Relaxed crystal structures

Yb3Fe5O12 (Ia-3d), relaxed in r2SCAN+U:
{"group": "Ia-3d", "cell": {"a": 12.296}, "sites": [["Yb", "24c", 0.125, 0, 0.25], ["Fe", "16a", 0, 0, 0], ["Fe", "24d", 0.375, 0, 0.25], ["O", "96h", 0.0265, 0.0587, 0.6511]]}

NaFeO2 (Fd-3m), relaxed in r2SCAN+U:
{"group": "Fd-3m", "origin": 2, "cell": {"a": 8.744}, "sites": [["Na", "16c", 0, 0, 0], ["Fe", "16d", 0.5, 0.5, 0.5], ["O", "32e", 0.2643, 0.2643, 0.2643]]}

NaLiFe2O4 (Imma), relaxed in r2SCAN+U:
{"group": "Imma", "cell": {"a": 6.105, "b": 6.02, "c": 8.593}, "sites": [["Na", "4a", 0, 0, 0], ["Li", "4d", 0.25, 0.25, 0.75], ["Fe", "4b", 0, 0, 0.5], ["Fe", "4c", 0.25, 0.25, 0.25], ["O", "8h", 0, 0.0168, 0.262], ["O", "8i", 0.2244, 0.25, 0.4898]]}

NaLiFe2O4 (Cm), relaxed in r2SCAN+U:
{"group": "Cm", "cell": {"a": 10.519, "b": 6.056, "c": 10.509, "beta": 109.65}, "sites": [["Na", "2a", 0, 0, 0], ["Na", "2a", 0.7509, 0, 0.7505], ["Na", "4b", 0.0015, 0.2513, 0.2525], ["Li", "2a", 0.5052, 0, 0.5071], ["Li", "2a", 0.2561, 0, 0.2569], ["Li", "4b", 0.0016, 0.252, 0.7477], ["Fe", "2a", 0.7516, 0, 0.2529], ["Fe", "2a", 0.2507, 0, 0.7504], ["Fe", "2a", 1.0034, 0, 0.5036], ["Fe", "2a", 0.4987, 0, -0.0021], ["Fe", "4b", 0.2559, 0.2487, 0.5037], ["Fe", "4b", 0.2466, 0.2488, 0.9992], ["O", "2a", 0.3632, 0, 0.107], ["O", "2a", 0.1393, 0, 0.3952], ["O", "2a", 0.8792, 0, 0.6145], ["O", "2a", 0.6239, 0, 0.8884], ["O", "2a", 0.853, 0, 0.1173], ["O", "2a", 0.6472, 0, 0.3891], ["O", "2a", 0.3676, 0, 0.6256], ["O", "2a", 0.1375, 0, 0.8738], ["O", "4b", 0.1343, 0.2739, 0.1223], ["O", "4b", 0.8709, 0.2333, 0.3832], ["O", "4b", 0.6292, 0.2705, 0.6187], ["O", "4b", 0.3698, 0.2241, 0.8804]]}

NaFe2O4 (P-1), relaxed in r2SCAN+U:
{"group": "P-1", "cell": {"a": 3.008, "b": 5.07, "c": 5.732, "alpha": 73.2, "beta": 89.75, "gamma": 88.5}, "sites": [["Na", "1a", 0, 0, 0], ["Fe", "1f", 0.5, 0, 0.5], ["Fe", "1g", 0, 0.5, 0.5], ["O", "2i", 0.0542, 0.218, 0.3144], ["O", "2i", 0.4959, 0.7443, 0.3146]]}

Na3LiFe4O8 (P4332), relaxed in r2SCAN+U:
{"group": "P4_332", "cell": {"a": 8.663}, "sites": [["Li", "4a", 0.125, 0.125, 0.125], ["Na", "12d", 0.125, 0.625, 0.625], ["Fe", "4b", 0.625, 0.625, 0.625], ["Fe", "12d", 0.125, 0.3726, 0.8774], ["O", "8c", 0.3909, 0.3909, 0.3909], ["O", "24e", 0.1107, 0.1114, 0.382]]}

Na3LiFe4O8 (P4332), relaxed in r2SCAN:
{"group": "P4_332", "cell": {"a": 8.64}, "sites": [["Li", "4a", 0.125, 0.125, 0.125], ["Na", "12d", 0.125, 0.6249, 0.6251], ["Fe", "4b", 0.625, 0.625, 0.625], ["Fe", "12d", 0.125, 0.372, 0.878], ["O", "8c", 0.3917, 0.3917, 0.3917], ["O", "24e", 0.1098, 0.1108, 0.3814]]}

Na3Fe2SbO6 (C2/m), relaxed in r2SCAN+U:
{"group": "C2/m", "cell": {"a": 5.47, "b": 9.384, "c": 5.651, "beta": 109.55}, "sites": [["Sb", "2a", 0, 0, 0], ["Fe", "4g", 0, 0.3331, 0], ["Na", "2d", 0, 0.5, 0.5], ["Na", "4h", 0, 0.1747, 0.5], ["O", "4i", 0.7558, 0, 0.1999], ["O", "8j", 0.2205, 0.1555, 0.2095]]}

NaLiFe2O4 (P4122), relaxed in r2SCAN+U:
{"group": "P4_122", "cell": {"a": 6.066, "c": 8.566}, "sites": [["Na", "4a", 0, 0.7509, 0], ["Li", "4b", 0.5, 0.7435, 0], ["Fe", "4a", 0, 0.2561, 0], ["Fe", "4b", 0.5, 0.2536, 0], ["O", "8d", 0.2563, 0.0242, 0.9842], ["O", "8d", 0.2566, 0.48, 0.9945]]}

Na2Li3Fe5O10 (P-1), relaxed in r2SCAN+U:
{"group": "P-1", "cell": {"a": 13.186, "b": 5.971, "c": 10.256, "alpha": 90.1, "beta": 103.51, "gamma": 89.92}, "sites": [["Na", "2i", 0.0982, 0.7521, 0.8025], ["Na", "2i", 0.2993, 0.0027, 0.8991], ["Na", "2i", 0.2961, 0.4974, 0.8987], ["Na", "2i", 0.5006, 0.2513, 0.0003], ["Li", "1a", 0, 0, 0], ["Li", "1h", 0.5, 0.5, 0.5], ["Li", "2i", 0.7112, 0.253, 0.6066], ["Li", "2i", 0.7108, 0.7439, 0.6068], ["Li", "2i", 0.9023, -0.0053, 0.7114], ["Li", "2i", 0.9016, 0.4972, 0.7107], ["Li", "2i", 0.085, 0.2335, 0.8147], ["Fe", "1f", 0.5, 0, 0.5], ["Fe", "1c", 0, 0.5, 0], ["Fe", "2i", 0.1905, 0.2469, 0.1051], ["Fe", "2i", 0.1891, 0.7585, 0.1049], ["Fe", "2i", 0.3939, 0.0009, 0.2062], ["Fe", "2i", 0.392, 0.5017, 0.2092], ["Fe", "2i", 0.6004, 0.2532, 0.3102], ["Fe", "2i", 0.6004, 0.7474, 0.3102], ["Fe", "2i", 0.8044, -0.0014, 0.4098], ["Fe", "2i", 0.8006, 0.5012, 0.4108], ["Fe", "2i", 0, 0.2525, 0.5011], ["O", "2i", 0.0566, 0.2646, 0.1463], ["O", "2i", 0.0529, 0.7419, 0.1462], ["O", "2i", 0.2516, 0.0004, 0.2471], ["O", "2i", 0.254, 0.5032, 0.2487], ["O", "2i", 0.4536, 0.2408, 0.3561], ["O", "2i", 0.4536, 0.7601, 0.3557], ["O", "2i", 0.6436, 0.0004, 0.4518], ["O", "2i", 0.6523, 0.5005, 0.4473], ["O", "2i", 0.8534, 0.2483, 0.5428], ["O", "2i", 0.8535, 0.7522, 0.5443], ["O", "2i", 0.0549, 0.005, 0.633], ["O", "2i", 0.0557, 0.4971, 0.6313], ["O", "2i", 0.2556, 0.2475, 0.7209], ["O", "2i", 0.2557, 0.7526, 0.7211], ["O", "2i", 0.4544, 0, 0.8205], ["O", "2i", 0.4561, 0.4996, 0.8189], ["O", "2i", 0.6517, 0.2512, 0.9207], ["O", "2i", 0.6501, 0.7468, 0.9198], ["O", "2i", 0.8474, -0.0048, 0.0276], ["O", "2i", 0.8529, 0.5022, 0.0292]]}

Na2Li3Fe5O10 (Pm), relaxed in r2SCAN+U:
{"group": "Pm", "cell": {"a": 13.205, "b": 5.967, "c": 10.249, "beta": 103.64}, "sites": [["Na", "2c", 0.098, 0.2453, 0.8025], ["Na", "1a", 0.3023, 0, 0.9027], ["Na", "1b", 0.2994, 0.5, 0.9026], ["Na", "2c", 0.503, 0.2513, 0.0042], ["Na", "1a", 0.7039, 0, 0.1055], ["Na", "1b", 0.7077, 0.5, 0.1064], ["Li", "1a", 0.0018, 0, 0.0034], ["Li", "1b", 0.5007, 0.5, 0.5032], ["Li", "2c", 0.712, 0.2549, 0.6084], ["Li", "2c", 0.2919, 0.2544, 0.3947], ["Li", "1a", 0.8995, 0, 0.713], ["Li", "1b", 0.8982, 0.5, 0.7135], ["Li", "1a", 0.0977, 0, 0.2888], ["Li", "1b", 0.0987, 0.5, 0.2911], ["Li", "2c", 0.9169, 0.2383, 0.19], ["Fe", "1a", 0.5023, 0, 0.503], ["Fe", "1b", 0.0013, 0.5, 0.0038], ["Fe", "2c", 0.1916, 0.2445, 0.11], ["Fe", "2c", 0.8118, 0.2439, 0.9022], ["Fe", "1a", 0.3961, 0, 0.2091], ["Fe", "1a", 0.6084, 0, 0.7975], ["Fe", "1b", 0.3944, 0.5, 0.212], ["Fe", "1b", 0.6104, 0.5, 0.7944], ["Fe", "2c", 0.6025, 0.2528, 0.3142], ["Fe", "2c", 0.4018, 0.2528, 0.6933], ["Fe", "1a", 0.808, 0, 0.4078], ["Fe", "1a", 0.199, 0, 0.5874], ["Fe", "1b", 0.8033, 0.5, 0.4103], ["Fe", "1b", 0.2023, 0.5, 0.5876], ["Fe", "2c", 0.002, 0.2527, 0.494], ["O", "2c", 0.055, 0.2603, 0.1496], ["O", "2c", 0.9443, 0.2621, 0.8577], ["O", "1a", 0.2543, 0, 0.2512], ["O", "1a", 0.7506, 0, 0.7582], ["O", "1b", 0.2564, 0.5, 0.2519], ["O", "1b", 0.7479, 0.5, 0.7556], ["O", "2c", 0.4556, 0.2407, 0.3596], ["O", "2c", 0.5485, 0.2405, 0.648], ["O", "1a", 0.6453, 0, 0.4561], ["O", "1a", 0.3584, 0, 0.5513], ["O", "1b", 0.6555, 0.5, 0.4512], ["O", "1b", 0.3509, 0.5, 0.5554], ["O", "2c", 0.8574, 0.2476, 0.5426], ["O", "2c", 0.1499, 0.2488, 0.4544], ["O", "1a", 0.057, 0, 0.624], ["O", "1a", 0.946, 0, 0.3583], ["O", "1b", 0.0579, 0.5, 0.625], ["O", "1b", 0.9453, 0.5, 0.3615], ["O", "2c", 0.2571, 0.2475, 0.7218], ["O", "2c", 0.7453, 0.2473, 0.281], ["O", "1a", 0.4564, 0, 0.8241], ["O", "1a", 0.5475, 0, 0.1832], ["O", "1b", 0.458, 0.5, 0.8226], ["O", "1b", 0.5458, 0.5, 0.185], ["O", "2c", 0.6533, 0.2522, 0.9245], ["O", "2c", 0.3516, 0.2523, 0.0829], ["O", "1a", 0.8514, 0, 0.0367], ["O", "1a", 0.1566, 0, 0.9794], ["O", "1b", 0.8564, 0.5, 0.0383], ["O", "1b", 0.1497, 0.5, 0.977]]}
